Relaxed surfaces of Ca11Bi10 (I4/mmm)

Miller indices refer to the conventional cell with roughly a = 12.3 Å, c = 17.8 Å. A slab's termination, or an adsorbate's site, needn't be the most stable one. Unless it was free, the lattice is the bulk crystal's, which may come from another functional.

A (314) slab (80 Bi and 88 Ca atoms), relaxed in r2SCAN+rVV10 with the first 72 atoms held:
168
Lattice="12.3568 0 0 -0.2646 36.7149 0 0 0 28.0839" pbc="T T F"
Ca 7.072 18.117 11.849
Bi 0 26.537 11.89
Bi 2.185 20.368 11.957
Bi 4.211 2.512 12.144
Ca 6.311 8.695 12.075
Ca 4.234 14.885 12.128
Ca 1.957 33.231 12.16
Ca 9.677 11.703 12.264
Ca 5.285 36.277 12.404
Bi 7.884 14.741 12.528
Ca 5.427 21.609 12.547
Bi 7.928 5.528 12.624
Bi 0.554 5.553 12.556
Ca 10.23 7.835 12.617
Bi 0.132 10.131 12.588
Ca 0.883 17.01 12.629
Bi 10.783 23.878 12.647
Bi 6.178 28.488 12.588
Ca 8.438 30.784 12.559
Bi 5.757 33.066 12.619
Bi 10.739 33.091 12.551
Ca 1.026 2.343 12.771
Ca 8.991 26.916 12.912
Ca 4.354 5.388 13.016
Ca 2.077 23.734 13.048
Bi 2.1 36.107 13.032
Ca 0 29.924 13.101
Bi 4.126 18.251 13.218
Bi 6.311 12.082 13.285
Ca 11.595 20.502 13.327
Bi 10.437 1.371 13.746
Bi 10.97 14.331 13.675
Ca 2.944 11.141 13.834
Bi 8.411 20.235 13.92
Ca 5.427 25.696 14.007
Ca 8.438 34.87 14.019
Ca 7.194 2.705 14.077
Ca 3.919 30.246 14.065
Bi 4.211 8.166 14.164
Ca 9.677 17.26 14.25
Bi 2.185 27.03 14.337
Bi 1.652 14.07 14.408
Ca 1.026 7.9 14.757
Bi 6.311 16.319 14.799
Bi 8.496 10.15 14.866
Ca 10.545 4.667 15.036
Ca 0 35.192 14.983
Ca 8.267 23.013 15.068
Bi 10.257 29.009 15.052
Ca 3.631 1.485 15.172
Ca 11.595 26.059 15.312
Bi 1.838 4.523 15.437
Ca 7.194 6.792 15.537
Ca 11.738 11.391 15.455
Bi 0.132 18.27 15.496
Ca 2.392 20.566 15.467
Bi 12.068 22.848 15.528
Bi 4.693 22.873 15.459
Bi 1.617 32.025 15.533
Bi 6.6 32.05 15.465
Ca 3.919 34.332 15.525
Bi 6.178 36.628 15.496
Bi 4.737 13.66 15.556
Ca 7.072 28.839 15.68
Ca 2.944 16.698 15.82
Bi 8.411 25.889 15.94
Ca 10.4 31.885 15.924
Ca 8.388 13.517 15.956
Ca 6.311 19.706 16.009
Bi 10.437 8.033 16.127
Bi 0.265 1.864 16.193
Ca 5.549 10.284 16.235
Ca 11.513 4.193 7.685
Bi 8.544 3.813 7.952
Bi 2.229 10.892 8.352
Ca 9.458 0.966 8.483
Ca 5.067 9.408 8.542
Ca 3.575 13.884 8.562
Bi 6.041 36.53 8.849
Bi 10.111 12.33 9.027
Bi 8.18 30.747 9.095
Bi 1.227 24.709 9.182
Bi 0.291 1.786 9.424
Ca 8.35 6.552 9.426
Ca 11.746 9.695 9.363
Ca 3.35 22.098 9.434
Bi 12.083 22.193 9.414
Bi 6.141 15.682 9.587
Ca 0.356 19.02 9.574
Bi 6.056 20.376 9.632
Bi 11.901 6.533 9.679
Bi 8.387 9.788 9.733
Ca 10.379 25.007 9.653
Bi 4.497 34.08 9.686
Bi 4.887 6.548 9.817
Bi 1.437 15.833 9.754
Ca 11.333 31.216 9.829
Ca 3.159 0.307 9.982
Ca 2.312 4.492 10.027
Ca 7.002 12.733 9.99
Ca 4.02 18.031 9.987
Ca 6.989 27.072 10.02
Ca 6.466 3.338 10.208
Bi 10.026 28.424 10.225
Ca 7.85 33.835 10.296
Ca 10.311 15.349 10.396
Ca 5.238 30.877 10.371
Ca 8.869 21.28 10.689
Bi 2.08 30.402 10.711
Bi 4.049 11.501 10.8
Bi 4.549 24.657 10.821
Ca 10.293 3.682 11.13
Ca 2.405 8.354 11.078
Ca 0.839 12.867 11.099
Bi 10.303 18.324 11.187
Bi 8.449 0.48 11.404
Ca 3.193 27.487 11.382
Ca 11.41 36.128 11.488
Bi 7.611 24.259 11.555
Bi 5.008 4.089 16.568
Ca 9.383 0.939 16.694
Bi 4.178 27.911 16.693
Bi 2.319 10.065 16.893
Ca 0.859 29.184 16.934
Ca 11.784 15.539 17.003
Ca 10.24 20.062 17.015
Ca 2.327 24.767 16.986
Bi 8.075 3.771 17.225
Bi 10.207 34.789 17.198
Bi 8.584 16.875 17.283
Ca 3.748 7.091 17.386
Ca 2.315 13.044 17.696
Ca 7.13 34.221 17.705
Bi 2.18 36.58 17.797
Ca 6.123 25.193 17.872
Ca 4.262 31.267 17.91
Ca 10.287 23.911 18.043
Ca 5.466 1.037 18.15
Ca 8.599 10.375 18.097
Ca 5.625 15.675 18.099
Bi 7.726 21.817 18.248
Ca 9.605 28.225 18.181
Bi 11.181 12.545 18.33
Bi 7.741 31.017 18.344
Ca 2.245 3.323 18.42
Bi 6.555 8.031 18.443
Bi 4.245 18.612 18.357
Bi 0.735 21.82 18.351
Ca 0.952 33.462 18.428
Ca 12.27 9.358 18.507
Bi 6.461 12.71 18.481
Ca 9.25 6.322 18.639
Bi -0.099 26.413 18.562
Bi 0.497 6.161 18.663
Ca 0.889 18.688 18.714
Ca 4.287 21.912 18.663
Bi 11.347 3.626 18.751
Bi 2.522 16.052 19.045
Bi 4.212 34.527 18.959
Bi 6.203 28.537 19.134
Bi 11.271 30.929 19.061
Ca 9.044 14.496 19.523
Ca 7.563 18.98 19.54
Bi 10.4 17.471 19.729
Ca 2.898 27.625 19.676
Bi 1.763 30.609 19.883
Bi 4.024 24.688 20.077
Ca 1.083 24.168 20.37

A (105) slab (80 Bi and 88 Ca atoms), relaxed in r2SCAN+rVV10 with the first 74 atoms held:
168
Lattice="12.2238 0 0 -6.1119 31.8097 0 0 0 29.2732" pbc="T T F"
Ca 0 6.966 11.734
Ca 6.112 12.204 11.821
Bi 6.112 15.42 11.99
Ca 0 18.662 12.152
Bi -3.611 19.266 12.292
Bi 3.611 19.266 12.292
Ca -1.978 30.29 12.289
Ca 1.978 30.29 12.289
Ca 3.043 9.256 12.672
Ca 9.181 9.256 12.672
Ca -1.939 22.012 12.784
Ca 1.939 22.012 12.784
Bi -4.245 28.39 12.838
Bi 4.245 28.39 12.838
Ca 4.173 2.957 12.892
Ca 8.051 2.957 12.892
Ca 3.069 15.713 13.004
Ca 9.155 15.713 13.004
Bi 2.501 5.703 13.384
Bi 9.723 5.703 13.384
Ca -1.978 26.489 13.387
Ca 1.978 26.489 13.387
Ca 6.112 6.308 13.524
Bi 0 9.549 13.686
Ca 0 3.258 13.933
Ca 0 12.765 13.856
Ca 6.112 18.003 13.942
Bi 0 24.311 14.017
Bi 0 16.018 14.057
Bi -4.521 24.046 14.093
Bi 4.521 24.046 14.093
Ca 6.112 30.758 14.051
Bi 3.611 12.329 14.297
Bi 8.613 12.329 14.297
Bi 2.501 0.897 14.773
Bi 9.723 0.897 14.773
Ca 6.112 14.277 15.019
Bi 4.521 20.99 14.976
Bi 7.702 20.99 14.976
Bi 0 29.018 15.012
Ca 6.112 9.968 15.136
Bi 0 20.725 15.053
Ca 6.112 27.033 15.127
Ca 6.112 0.461 15.214
Bi 6.112 3.677 15.383
Ca 0 6.918 15.545
Bi 3.611 7.523 15.685
Bi 8.613 7.523 15.685
Ca -1.978 18.546 15.682
Ca 1.978 18.546 15.682
Ca -3.069 29.322 16.066
Ca 3.069 29.322 16.066
Ca -1.939 10.269 16.177
Ca 1.939 10.269 16.177
Bi 4.245 16.646 16.231
Bi 7.978 16.646 16.231
Ca -1.939 23.024 16.286
Ca 1.939 23.024 16.286
Ca 3.069 3.97 16.397
Ca 9.155 3.97 16.397
Ca -1.978 14.746 16.781
Ca 1.978 14.746 16.781
Bi -3.611 25.769 16.778
Bi 3.611 25.769 16.778
Ca 0 26.374 16.918
Bi 6.112 29.615 17.08
Ca 0 1.022 17.249
Ca 6.112 6.26 17.336
Ca 6.112 23.325 17.327
Bi 0 12.568 17.41
Ca 6.112 19.015 17.444
Bi 0 4.275 17.45
Bi 4.521 12.303 17.487
Bi 7.702 12.303 17.487
Bi 2.204 3.962 7.733
Bi 10.019 3.962 7.733
Ca 0 6.306 8.173
Bi 6.112 12.624 8.259
Ca 0 1.571 8.525
Ca 0 18.59 8.51
Bi 6.112 20.822 8.544
Bi 6.112 27.072 8.555
Ca 6.112 23.965 8.682
Bi -3.309 30.79 8.877
Bi 3.309 30.79 8.877
Ca 0 30.328 9.175
Ca 4.048 10.592 9.307
Ca 8.176 10.592 9.307
Ca 4.069 1.983 9.368
Ca 8.154 1.983 9.368
Bi 1.946 8.455 9.521
Bi 10.277 8.455 9.521
Ca 4.12 14.631 9.522
Ca 8.104 14.631 9.522
Ca -3.147 20.902 9.514
Ca 3.147 20.902 9.514
Ca -3.173 27.371 9.798
Ca 3.173 27.371 9.798
Bi -2.44 17.305 9.872
Bi 2.44 17.305 9.872
Ca 3.877 6.232 10.084
Ca 8.347 6.232 10.084
Bi 0 21.279 10.116
Ca 6.112 18.195 10.267
Ca 6.112 29.624 10.282
Bi 1.532 3.969 10.622
Bi 10.692 3.969 10.622
Bi 6.112 4.266 10.633
Ca 0 10.657 10.575
Ca 0 24.461 10.64
Ca 0 15.08 10.781
Bi -3.478 24.075 10.757
Bi 3.478 24.075 10.757
Bi 0 27.656 10.778
Bi 1.704 0.557 11.313
Bi 10.52 0.557 11.313
Bi -2.373 12.716 11.3
Bi 2.373 12.716 11.3
Bi 6.112 0.696 11.59
Bi 6.112 8.991 11.621
Ca 6.112 25.996 11.617
Ca 6.112 21.778 11.752
Bi 3.656 0.597 17.705
Bi 8.568 0.597 17.705
Bi 0 17.352 18.263
Bi 0 8.963 18.442
Bi -3.432 20.906 18.387
Bi 3.432 20.906 18.387
Ca 6.112 2.562 18.515
Ca 0 20.574 18.476
Bi 4.567 9.055 18.615
Bi 7.657 9.055 18.615
Ca 0 30.137 18.602
Ca 6.112 15.311 18.691
Ca 6.112 26.832 18.812
Ca 2.152 6.885 18.914
Ca 10.072 6.885 18.914
Bi 0 23.808 18.961
Bi -2.485 27.698 19.162
Bi 2.485 27.698 19.162
Ca -3.163 17.611 19.269
Ca 3.163 17.611 19.269
Bi 4.175 4.77 19.595
Bi 8.049 4.77 19.595
Ca -3.148 24.038 19.56
Ca 3.148 24.038 19.56
Ca -4.092 30.441 19.571
Ca 4.092 30.441 19.571
Ca -2.062 11.181 19.69
Ca 2.062 11.181 19.69
Ca 2.047 2.665 19.833
Ca 10.177 2.665 19.833
Ca 0 14.68 19.885
Bi 3.318 14.146 19.959
Bi 8.906 14.146 19.959
Ca 6.112 21.026 20.388
Ca 6.112 11.658 20.481
Bi 6.112 17.877 20.482
Bi 6.112 24.194 20.522
Ca 0 26.518 20.636
Bi 0 0.6 20.853
Ca 6.112 6.898 21.011
Bi 4.596 0.628 21.058
Bi 7.628 0.628 21.058
Bi 3.942 9.31 21.486
Bi 8.281 9.31 21.486
Bi -1.528 29.448 21.77
Bi 1.528 29.448 21.77

A (323) slab (80 Bi and 88 Ca atoms), relaxed in r2SCAN+rVV10 with the first 73 atoms held:
168
Lattice="21.2493 0 0 -3.8237 21.1358 0 0 0 26.4549" pbc="T T F"
Ca 1.237 8.326 10.988
Bi 10.4 8.951 11.042
Bi 13.987 16.824 11.205
Bi 13.585 3.257 11.282
Ca 13.467 20.018 11.309
Bi -1.761 10.129 11.395
Ca 12.926 10.552 11.378
Ca 7.392 14.738 11.404
Bi 18.648 2.144 11.497
Ca 8.989 6.051 11.451
Ca 4.602 17.672 11.464
Ca 16.737 15.155 11.567
Ca 6.657 0.168 11.738
Ca 4.768 10.74 11.726
Bi 2.295 5.029 11.816
Bi 10.716 13.651 11.815
Ca 1.054 12.211 11.921
Bi 16.619 20.524 11.929
Ca 16.526 5.109 11.958
Bi -2.863 17.932 11.95
Bi 6.864 3.668 12.064
Bi 15.285 12.29 12.063
Ca 10.922 17.152 12.141
Ca 12.812 6.58 12.153
Ca 0.842 2.164 12.312
Ca 8.59 11.268 12.428
Bi -1.069 15.175 12.382
Ca 9.153 20.783 12.415
Ca 10.188 2.581 12.476
Ca 4.654 6.768 12.501
Bi 19.34 7.191 12.484
Bi 3.994 14.063 12.597
Ca 0.289 18.437 12.57
Bi 3.593 0.495 12.674
Bi 7.179 8.368 12.837
Ca 16.343 8.993 12.891
Bi 15.903 1.648 13.026
Bi 7.819 17.506 13.069
Ca 18.252 12.383 13.386
Ca 13.391 14.55 13.431
Bi 2.575 9.427 13.748
Bi 19.563 4.15 13.791
Ca 15.301 17.94 13.926
Bi 3.215 18.565 13.98
Bi 10.625 5.302 14.143
Ca 10.105 8.496 14.247
Bi 6.4 12.87 14.22
Ca 4.03 3.216 14.342
Bi 12.303 19.743 14.333
Ca 5.74 20.166 14.316
Ca 1.24 6.15 14.402
Bi 11.463 11.758 14.435
Ca 1.804 15.665 14.389
Ca 13.375 3.633 14.505
Ca -0.528 9.782 14.676
Ca -2.418 20.353 14.664
Bi 7.354 2.129 14.753
Bi 16.358 14.643 14.754
Ca 18.941 0.689 14.859
Bi 15.024 6.41 14.888
Bi 13.257 9.002 14.867
Ca 9.34 14.722 14.896
Bi 11.923 0.768 15.001
Bi -0.322 13.282 15.002
Ca 7.56 5.63 15.079
Ca 5.626 16.194 15.091
Bi 16.818 3.653 15.32
Ca 14.906 11.778 15.25
Ca 5.791 9.261 15.353
Ca 3.002 12.195 15.413
Ca -2.532 16.381 15.439
Bi 12.155 16.804 15.422
Ca 1.404 20.882 15.366
Ca 7.553 14.506 7.709
Ca 2.108 16.463 7.805
Bi 8.49 5.831 7.925
Bi 0.175 13.821 7.899
Bi 14.187 20.261 8.031
Bi 13.033 11.276 8.086
Bi -0.168 7.273 8.165
Bi 16.597 15.167 8.276
Bi 5.635 0.667 8.41
Ca 19.735 1.594 8.392
Ca -0.402 10.419 8.386
Bi 5.296 16.585 8.425
Ca 4.224 19.759 8.358
Ca 12.266 17.881 8.533
Ca 2.509 5.705 8.557
Ca 12.146 8.29 8.609
Bi 1.353 2.463 8.926
Bi 17.624 4.223 8.917
Ca 14.536 5.057 8.858
Bi 18.675 13.115 9.136
Ca 12.076 1.339 9.224
Ca 8.078 2.76 9.171
Ca 15.963 11.027 9.235
Ca 10.194 11.913 9.162
Bi 10.094 15.51 9.19
Ca 16.037 1.464 9.317
Bi 2.519 10.922 9.271
Ca -1.678 16.236 9.288
Bi 11.145 4.555 9.38
Ca 4.148 13.555 9.44
Bi 5.972 5.486 9.535
Ca 18.265 7.491 9.461
Bi 4.177 8.339 9.484
Bi 7.007 12.014 9.5
Ca 16.173 18.285 9.485
Bi 1.36 18.939 9.522
Ca 7.341 8.676 9.554
Ca 13.517 14.012 9.613
Bi 10.348 20.078 9.63
Ca 7.948 18.134 9.781
Ca -1.499 20.703 9.966
Bi 15.045 7.875 10.143
Ca -0.633 4.899 10.247
Ca 4.169 2.787 10.378
Bi 1.319 15.207 10.577
Bi 5.961 20.93 10.732
Ca 18.171 6.924 15.547
Bi 0.631 2.598 15.568
Bi 17.69 10.12 15.63
Bi -0.031 18.08 15.857
Ca 9.18 18.684 15.865
Bi 4.477 5.968 16.088
Bi 8.96 11.396 16.115
Ca 10.043 3.056 16.417
Ca 14.863 0.953 16.543
Bi 16.573 19.051 16.681
Ca 11.731 6.264 16.925
Ca 2.423 8.871 17.024
Bi 3.416 15.019 17.101
Bi 0.024 6.868 17.164
Ca 18.282 12.874 17.163
Bi 9.08 8.209 17.323
Ca 15.443 8.74 17.348
Ca 3 18.163 17.269
Ca 13.401 19.481 17.342
Bi 8.389 0.338 17.387
Bi 3.073 1.299 17.41
Bi 6.142 18.795 17.426
Ca 11.845 10.637 17.507
Bi 0.284 11.503 17.531
Ca 6.025 13.268 17.538
Bi 12.701 14.011 17.453
Ca 6.086 3.174 17.628
Ca 19.417 4.394 17.589
Ca 2.167 4.525 17.6
Ca 15.703 15.729 17.638
Bi 7.98 15.878 17.608
Ca 0.367 14.779 17.817
Ca 20.939 0.759 17.942
Bi 17.826 1.629 17.864
Bi 12.847 3.365 17.88
Bi 4.906 10.406 18.107
Ca 11.769 0.231 18.313
Ca 15.682 4.343 18.339
Bi 8.558 5.211 18.287
Ca 19.424 9.113 18.274
Ca -1.848 18.564 18.262
Ca 6.265 7.523 18.487
Bi 14.705 11.907 18.525
Bi 9.795 13.467 18.454
Ca 10.882 16.7 18.47
Bi -2.59 15.582 18.704
Bi 10.584 19.764 18.66
Bi 17.441 6.759 18.813
Bi 1.985 21.113 18.806

A (100) slab (40 Bi and 44 Ca atoms), relaxed in r2SCAN+rVV10 with the first 39 atoms held:
84
Lattice="12.2238 0 0 0 17.6613 0 0 0 27.2824" pbc="T T F"
Bi 4.245 0 11.683
Bi 7.978 0 11.683
Bi 0 2.263 11.683
Ca 3.069 3.36 11.683
Ca 9.155 3.36 11.683
Bi 6.112 4.415 11.683
Ca 0 5.924 11.683
Ca 4.173 7.008 11.683
Ca 8.051 7.008 11.683
Ca 4.173 10.653 11.683
Ca 8.051 10.653 11.683
Ca 0 11.737 11.683
Bi 6.112 13.246 11.683
Ca 3.069 14.301 11.683
Ca 9.155 14.301 11.683
Bi 0 15.398 11.683
Bi 1.591 8.831 13.273
Bi 10.633 8.831 13.273
Bi 6.112 8.831 13.549
Ca 6.112 1.822 13.622
Ca 6.112 15.839 13.622
Ca 1.978 0 13.661
Ca 10.246 0 13.661
Bi 2.501 5.773 14.184
Bi 9.723 5.773 14.184
Bi 2.501 11.888 14.184
Bi 9.723 11.888 14.184
Ca 6.112 5.471 14.726
Ca 6.112 12.191 14.726
Ca 0 3.36 14.751
Ca 0 14.301 14.751
Bi 3.611 3.057 15.294
Bi 8.613 3.057 15.294
Bi 3.611 14.604 15.294
Bi 8.613 14.604 15.294
Ca 4.134 8.831 15.817
Ca 8.09 8.831 15.817
Ca 0 7.008 15.855
Ca 0 10.653 15.855
Ca 12.023 10.485 7.981
Ca 3.516 8.612 8.168
Bi 3.266 2.741 8.298
Bi 8.898 2.727 8.282
Bi 3.257 14.849 8.292
Bi 8.929 14.958 8.26
Ca 0.029 3.575 8.658
Ca 6.621 5.354 8.698
Ca 6.419 12.27 8.688
Ca 12.221 14.249 8.748
Bi 2.419 11.963 9.128
Bi 2.447 5.643 9.198
Bi 9.716 12.118 9.244
Bi 9.816 5.571 9.285
Bi 6.242 8.873 9.454
Ca 1.991 0.037 9.713
Ca 10.179 0.052 9.667
Ca 6.079 1.872 9.731
Ca 6.092 15.794 9.746
Bi 10.22 8.695 9.886
Bi 1.118 8.641 10.201
Bi 0.001 0.083 16.143
Bi 4.273 17.656 16.107
Bi 7.954 17.656 16.104
Ca 2.965 5.712 17.407
Ca 9.18 5.661 17.41
Ca 6.105 2.642 17.484
Ca 2.9 11.934 17.501
Ca 9.26 11.998 17.481
Ca 6.106 15.006 17.478
Bi 6.065 6.153 17.806
Bi 6.076 11.435 17.771
Ca 1.965 15.712 17.824
Ca 10.255 15.726 17.825
Ca 10.198 1.946 17.865
Ca 2.019 1.961 17.863
Bi 1.97 8.817 17.903
Bi 12.207 13.204 17.873
Bi 12.197 4.531 18.044
Bi 9.926 8.825 18.246
Bi 4.455 17.648 19.045
Bi 7.757 17.647 19.046
Bi 0.006 0.032 19.246
Ca 6.889 8.797 19.194
Ca 12.189 7.316 19.541

A (100) slab (60 Bi and 66 Ca atoms), relaxed in r2SCAN+rVV10 with the first 31 atoms held:
126
Lattice="12.2238 0 0 0 17.6613 0 0 0 33.3943" pbc="T T F"
Ca 6.112 5.471 14.726
Ca 6.112 12.191 14.726
Ca 0 3.36 14.751
Ca 0 14.301 14.751
Bi 3.611 3.057 15.294
Bi 8.613 3.057 15.294
Bi 3.611 14.604 15.294
Bi 8.613 14.604 15.294
Ca 4.134 8.831 15.817
Ca 8.09 8.831 15.817
Bi 0 0 15.928
Ca 0 7.008 15.855
Ca 0 10.653 15.855
Bi 4.521 0 16.204
Bi 7.702 0 16.204
Ca 1.939 1.822 17.795
Ca 10.285 1.822 17.795
Ca 6.112 2.906 17.795
Bi 0 4.415 17.795
Ca 3.043 5.471 17.795
Ca 9.181 5.471 17.795
Bi 6.112 6.567 17.795
Bi 1.867 8.831 17.795
Bi 10.357 8.831 17.795
Bi 6.112 11.094 17.795
Ca 3.043 12.191 17.795
Ca 9.181 12.191 17.795
Bi 0 13.246 17.795
Ca 6.112 14.755 17.795
Ca 1.939 15.839 17.795
Ca 10.285 15.839 17.795
Ca 12.027 10.544 7.909
Ca 3.499 8.581 8.101
Bi 3.266 2.719 8.274
Bi 8.884 2.659 8.294
Bi 3.233 14.852 8.283
Bi 8.933 14.961 8.285
Ca 0.019 3.491 8.702
Ca 6.604 5.296 8.682
Ca 6.485 12.262 8.664
Ca 12.219 14.272 8.842
Bi 2.409 5.607 9.148
Bi 2.398 11.962 9.078
Bi 9.81 5.49 9.262
Bi 9.738 12.133 9.252
Bi 6.243 8.832 9.375
Ca 1.967 0.021 9.716
Ca 6.063 1.847 9.746
Bi 10.312 8.647 9.744
Ca 6.083 15.77 9.747
Ca 10.173 0.021 9.754
Bi 1.098 8.613 10.129
Ca 4.17 10.651 11.54
Ca 3.037 3.298 11.615
Ca 4.184 6.942 11.566
Ca 8.122 6.968 11.621
Ca 8.122 10.619 11.622
Ca 3.04 14.376 11.631
Bi 12.215 2.154 11.732
Ca 9.14 3.271 11.699
Bi 6.105 4.41 11.692
Ca 12.169 5.891 11.669
Ca 12.166 11.648 11.715
Bi 6.103 13.2 11.663
Ca 9.142 14.398 11.706
Bi 4.255 17.629 11.653
Bi 7.917 17.648 11.742
Bi 12.211 15.526 11.767
Bi 1.529 8.879 13.325
Bi 6.106 8.822 13.447
Bi 10.748 8.834 13.403
Ca 6.068 1.809 13.634
Ca 6.075 15.834 13.637
Ca 2.032 0.016 13.677
Ca 10.229 0.015 13.67
Bi 2.491 11.878 14.138
Bi 2.516 5.796 14.183
Bi 9.716 5.791 14.218
Bi 9.696 11.862 14.227
Bi 7.724 17.418 19.267
Bi 4.81 0.387 19.474
Ca 12.175 7.034 19.728
Ca 0.014 10.634 19.73
Ca 8.065 8.794 19.83
Ca 4.15 8.86 19.829
Bi 0.01 17.644 19.777
Bi 3.698 14.691 20.205
Bi 8.498 2.993 20.289
Bi 3.586 3.121 20.327
Bi 8.6 14.554 20.253
Ca 12.19 3.364 20.848
Ca 12.214 14.327 20.849
Ca 6.083 5.352 20.944
Ca 6.111 12.298 20.935
Bi 2.647 11.929 21.243
Bi 9.55 5.767 21.27
Bi 9.656 11.81 21.33
Ca 2.511 0.011 21.414
Bi 2.512 5.891 21.356
Ca 9.809 0.173 21.516
Ca 6.115 15.968 21.944
Bi 10.353 8.814 22.206
Bi 1.832 8.887 22.195
Bi 6.1 8.975 22.303
Ca 6.039 1.759 22.355
Ca 3.056 14.521 23.453
Ca 9.147 14.565 23.495
Ca 3.037 3.232 23.633
Ca 9.024 3.209 23.62
Ca 12.178 6.25 23.561
Ca 12.201 11.416 23.55
Ca 8.035 6.914 23.933
Ca 4.114 6.95 23.962
Ca 4.078 10.865 23.981
Ca 8.131 10.851 24.015
Bi 8.315 0.001 24.136
Bi 12.135 3.056 24.059
Bi 6.044 4.416 24.101
Bi 6.1 13.464 24.132
Bi 12.216 14.546 24.108
Bi 3.665 0.014 24.227
Ca 0.246 17.632 24.482
Bi 10.536 8.823 25.147
Bi 1.633 8.878 25.134
Bi 6.095 8.928 25.385
Ca 6.026 16.276 25.587

A (103) slab (40 Bi and 44 Ca atoms), relaxed in r2SCAN+rVV10 with the first 31 atoms held:
84
Lattice="12.2238 0 0 -6.1119 20.3513 0 0 0 26.1441" pbc="T T F"
Ca 0 4.223 11.048
Bi 6.112 16.526 11.194
Bi -1.591 16.278 11.314
Bi 1.591 16.278 11.314
Bi 0 0.982 11.391
Ca 3.043 7.88 11.629
Ca 9.181 7.88 11.629
Ca 0 19.395 11.835
Ca 0 10.295 12.173
Ca 3.069 1.458 12.379
Ca 9.155 1.458 12.379
Bi 6.112 8.356 12.617
Bi -1.591 13.412 12.694
Bi 1.591 13.412 12.694
Bi 6.112 13.163 12.814
Ca 6.112 5.116 12.961
Bi 6.112 1.916 13.33
Bi 2.501 4.758 13.468
Bi 9.723 4.758 13.468
Ca -4.173 15.636 13.646
Ca 4.173 15.636 13.646
Bi -2.501 18.425 13.673
Bi 2.501 18.425 13.673
Ca 6.112 19.044 13.711
Ca 4.134 11.12 13.798
Ca 8.09 11.12 13.798
Ca 0 6.8 13.856
Ca 0 16.106 14.622
Ca 0 2.571 14.69
Bi -1.867 9.338 14.656
Bi 1.867 9.338 14.656
Bi 0 4.057 7.507
Ca 0 18.161 8.33
Ca 2.026 6.232 8.413
Ca 10.197 6.232 8.413
Bi 3.725 8.933 8.398
Bi 8.498 8.933 8.398
Bi -2.275 15.871 8.404
Bi 2.275 15.871 8.404
Ca 0 9.705 8.697
Ca 2.067 2.199 8.84
Ca 10.157 2.199 8.84
Bi 4.177 0.116 9.409
Bi 8.047 0.116 9.409
Ca 0 13.693 9.462
Ca 6.112 6.813 9.585
Ca 6.112 2.475 10.079
Ca 6.112 10.405 10.153
Bi -2.579 11.179 10.273
Bi 2.579 11.179 10.273
Ca -4.061 14.111 10.341
Ca 4.061 14.111 10.341
Ca -3.943 18.451 10.354
Ca 3.943 18.451 10.354
Bi 3.735 4.582 10.457
Bi 8.489 4.582 10.457
Bi 0 7.4 10.699
Ca 4.311 7.587 15.441
Ca 7.913 7.587 15.441
Ca 0 11.97 15.378
Ca 0 19.819 15.477
Bi 2.485 0.372 15.697
Bi 9.738 0.372 15.697
Ca 4.113 3.155 15.661
Ca 8.111 3.155 15.661
Bi -2.656 13.983 16.049
Bi 2.656 13.983 16.049
Ca 6.112 13.572 16.206
Bi 6.112 16.844 16.173
Bi 6.112 5.324 16.554
Bi -1.566 5.388 16.573
Bi 1.566 5.388 16.573
Bi 6.112 10.357 16.563
Ca -2.971 17.266 16.693
Ca 2.971 17.266 16.693
Ca 0 8.423 17.142
Ca -2.98 11.072 17.37
Ca 2.98 11.072 17.37
Ca 6.112 19.812 17.378
Bi 0 17.478 17.62
Bi 1.5 2.526 17.985
Bi 10.723 2.526 17.985
Ca 0 14.326 18.035
Bi 0 11.158 18.581
